Relaxed structures: P21/c TaON(111) on P21/c ZrO2(111)

1 cell of TaON(111) on 1 of ZrO2(111), with [1-10] along [1-10]; the film is strained by +3.8% and +2.9% in the plane and −2.9% along its normal. The learned potential PET-MAD placed the film on the substrate, for up to three pairs of terminations. DFT then relaxed up to 6 Å on each side of the interface, with the rest of the substrate held and the rest of the film rigid, and the same atoms of each slab alone.

The interface (28 N, 84 O, 28 Ta and 28 Zr atoms), relaxed in r2SCAN+rVV10:
168
Lattice="7.3268 0 0 -3.1161 6.7692 0 0 0 51.2" pbc="T T F"
O 6.12 1.42 6.678
O 3.183 2.11 6.936
O -2.032 6.332 6.988
O 1.492 5.473 7.186
Zr 3.321 6.472 7.622
Zr 2.836 0.128 7.684
Zr 5.083 2.649 7.868
Zr 1.758 3.42 7.947
O -0.312 3.42 8.327
O 3.682 4.296 8.281
O 4.784 0.867 8.798
O 1.815 1.546 8.939
O -0.542 5.911 9.467
O 3.845 6.562 9.668
O 1.681 4.109 9.894
O 5.112 3.119 10.085
Zr -0.352 4.11 10.406
Zr 3.597 4.585 10.523
Zr 1.525 0.549 10.693
Zr 5.427 1.004 10.803
O -0.002 1.996 11.133
O 3.427 0.969 11.325
O -1.9 5.327 11.532
O 2.567 6.011 11.791
O 3.112 3.557 12.254
O 0.249 4.26 12.511
O 5.359 1.884 12.747
O 1.463 0.828 12.923
Zr 3.37 1.805 13.291
Zr -0.054 2.285 13.368
Zr 2.122 4.997 13.527
Zr -1.303 5.477 13.604
O 0.605 6.454 13.973
O 4.035 5.398 14.149
O 1.819 3.022 14.384
O -1.045 3.725 14.641
O -0.495 1.243 15.094
O 3.968 1.947 15.351
O -1.365 6.34 15.587
O 2.066 5.284 15.763
Zr 3.973 6.261 16.131
Zr 0.549 6.74 16.208
Zr 5.84 2.684 16.367
Zr 2.417 3.163 16.444
O 4.324 4.141 16.813
O 0.428 3.085 16.989
O 5.538 0.708 17.224
O 2.674 1.412 17.481
O 0.108 5.699 17.934
O -2.756 6.403 18.191
O 2.355 4.026 18.427
O 5.785 2.97 18.603
Zr 0.366 3.948 18.971
Zr 4.268 4.427 19.048
Zr 2.233 0.371 19.207
Zr 6.136 0.85 19.284
O 0.716 1.828 19.653
O 4.147 0.771 19.829
O -1.186 5.164 20.064
O 3.277 5.868 20.321
O 3.821 3.378 20.768
O 0.965 4.086 21.029
O 6.074 1.713 21.273
O 2.177 0.661 21.443
Zr 4.083 1.634 21.81
Zr 0.66 2.12 21.891
Zr 2.841 4.822 22.047
Zr -0.587 5.302 22.118
O 1.322 6.287 22.482
O 4.753 5.217 22.652
O 2.539 2.849 22.909
O -0.33 3.562 23.157
O 0.236 1.093 23.636
O 4.677 1.761 23.895
O -0.641 6.148 24.096
O 2.776 5.12 24.271
Zr -2.644 6.101 24.641
Zr 1.254 6.555 24.707
Zr -0.785 2.518 24.89
Zr 3.112 2.977 24.985
O 5.003 3.982 25.316
O 1.14 3.008 25.496
O 6.244 0.53 25.767
O 3.325 1.186 25.999
O 0.867 5.51 26.463
N -2.049 6.218 26.711
O 3.097 3.85 26.934
N -0.868 2.83 27.083
Ta 0.944 3.775 27.443
Ta 5.022 4.277 27.419
Ta 2.84 0.163 27.679
Ta 6.904 0.675 27.696
N 1.377 1.655 28.017
O 4.854 0.656 28.164
N -0.519 4.988 28.454
O 3.894 5.697 28.693
O 4.584 3.26 29.121
N 1.649 3.919 29.35
O -0.572 1.485 29.587
N 2.869 0.507 29.726
Ta 4.681 1.475 30.077
Ta 1.409 1.965 30.074
Ta 3.43 4.636 30.363
Ta 0.156 5.123 30.355
N 1.966 6.116 30.688
O -1.913 5.108 30.847
N 3.184 2.674 31.088
O 0.267 3.359 31.332
O 0.923 0.916 31.76
N 5.353 1.624 31.996
O -0.006 5.957 32.249
N 3.431 4.941 32.4
Ta 1.986 6.436 32.733
Ta -2.064 5.92 32.751
Ta -0.193 2.318 33.02
Ta 3.857 2.834 33.002
N -1.64 3.815 33.352
O 1.801 2.797 33.504
N 6.881 0.361 33.758
O 3.985 1.069 33.994
O 1.533 5.392 34.423
N -1.364 6.1 34.658
O 3.72 3.664 34.911
N -0.169 2.648 35.062
Ta 1.662 3.627 35.414
Ta -1.615 4.144 35.396
Ta 3.533 0.026 35.683
Ta 0.256 0.541 35.664
N 2.086 1.523 36.014
O 5.527 0.505 36.167
N 0.165 4.838 36.42
O 4.595 5.545 36.656
O 5.259 3.1 37.085
N 2.362 3.808 37.321
O 0.119 1.371 37.574
N 3.557 0.355 37.725
Ta 5.388 1.335 38.076
Ta 2.111 1.851 38.058
Ta 4.143 4.503 38.345
Ta 0.866 5.018 38.327
N 2.696 5.999 38.677
O -1.19 4.981 38.829
N 3.891 2.546 39.083
O 0.995 3.253 39.319
O 1.627 0.808 39.733
N 6.066 1.526 39.998
O 0.709 5.844 40.204
N 4.154 4.814 40.388
Ta -1.347 5.816 40.685
Ta 2.701 6.317 40.703
Ta 0.45 2.209 41.022
Ta 4.576 2.739 41.042
N -0.959 3.724 41.377
O 2.433 2.667 41.509
N 0.29 0.229 41.722
O 4.68 0.92 41.953
O 2.264 5.292 42.335
N -0.601 6.02 42.562
O 4.323 3.382 43.004
N 0.406 2.431 43.092
Ta 2.306 3.146 43.425
Ta -0.805 4.259 43.422
Ta 0.937 0.324 43.615
Ta 1.367 6.527 43.603
O 6.179 0.269 44.244
N 2.638 1.346 44.152
N 0.962 4.676 44.304
O -2.005 5.369 44.524

The strained slab of P21/c TaON(111) alone (28 N, 28 O and 28 Ta atoms), relaxed in r2SCAN+rVV10:
84
Lattice="7.3268 0 0 -3.1161 6.7692 0 0 0 32" pbc="T T F"
O 0.781 5.576 6.989
N -2.179 6.284 7.213
O 3.05 3.914 7.309
N -0.738 2.826 7.397
Ta 0.935 3.869 7.919
Ta 4.737 4.427 7.93
Ta -0.391 1.006 8.125
Ta -0.39 6.704 8.124
O 4.889 0.786 8.528
N 1.489 1.744 8.465
N -0.597 4.937 8.966
O 3.85 5.67 9.205
O 4.549 3.267 9.584
N 1.607 3.96 9.826
O -0.541 1.515 10.036
N 2.859 0.458 10.17
Ta 4.654 1.443 10.494
Ta 1.453 1.974 10.534
Ta 3.41 4.639 10.836
Ta 0.132 5.125 10.854
N 1.954 6.135 11.153
O -1.924 5.097 11.331
N 3.167 2.655 11.539
O 0.274 3.361 11.811
O 0.909 0.922 12.223
N 5.34 1.63 12.459
O -0.02 5.963 12.712
N 3.418 4.947 12.862
Ta -2.078 5.926 13.214
Ta 1.972 6.443 13.196
Ta -0.207 2.325 13.483
Ta 3.844 2.84 13.464
N -1.653 3.821 13.815
O 1.787 2.804 13.967
N 6.868 0.368 14.22
O 3.972 1.075 14.456
O 1.519 5.399 14.885
N -1.377 6.107 15.121
O 3.706 3.67 15.374
N -0.183 2.654 15.525
Ta 1.649 3.634 15.876
Ta -1.629 4.15 15.858
Ta 3.519 0.032 16.145
Ta 0.243 0.547 16.127
N 2.073 1.529 16.477
O 5.514 0.511 16.629
N 0.151 4.845 16.883
O 4.582 5.552 17.119
O 5.245 3.106 17.547
N 2.349 3.814 17.783
O 0.105 1.378 18.036
N 3.543 0.362 18.187
Ta 5.375 1.341 18.538
Ta 2.098 1.857 18.52
Ta 4.129 4.509 18.808
Ta 0.853 5.024 18.789
N 2.683 6.006 19.139
O -1.203 4.988 19.292
N 3.877 2.552 19.545
O 0.981 3.259 19.781
O 1.613 0.815 20.195
N 6.053 1.532 20.46
O 0.695 5.851 20.667
N 4.14 4.82 20.851
Ta -1.36 5.822 21.148
Ta 2.688 6.324 21.165
Ta 0.436 2.216 21.485
Ta 4.563 2.746 21.505
N -0.973 3.73 21.84
O 2.419 2.673 21.971
N 0.276 0.236 22.184
O 4.666 0.926 22.416
O 2.251 5.298 22.797
N -0.615 6.027 23.025
O 4.31 3.389 23.467
N 0.393 2.437 23.555
Ta 2.292 3.152 23.887
Ta -0.819 4.266 23.885
Ta 0.923 0.331 24.077
Ta 1.354 6.534 24.065
N 2.625 1.352 24.614
O 6.165 0.275 24.707
N 0.948 4.682 24.767
O -2.019 5.375 24.986
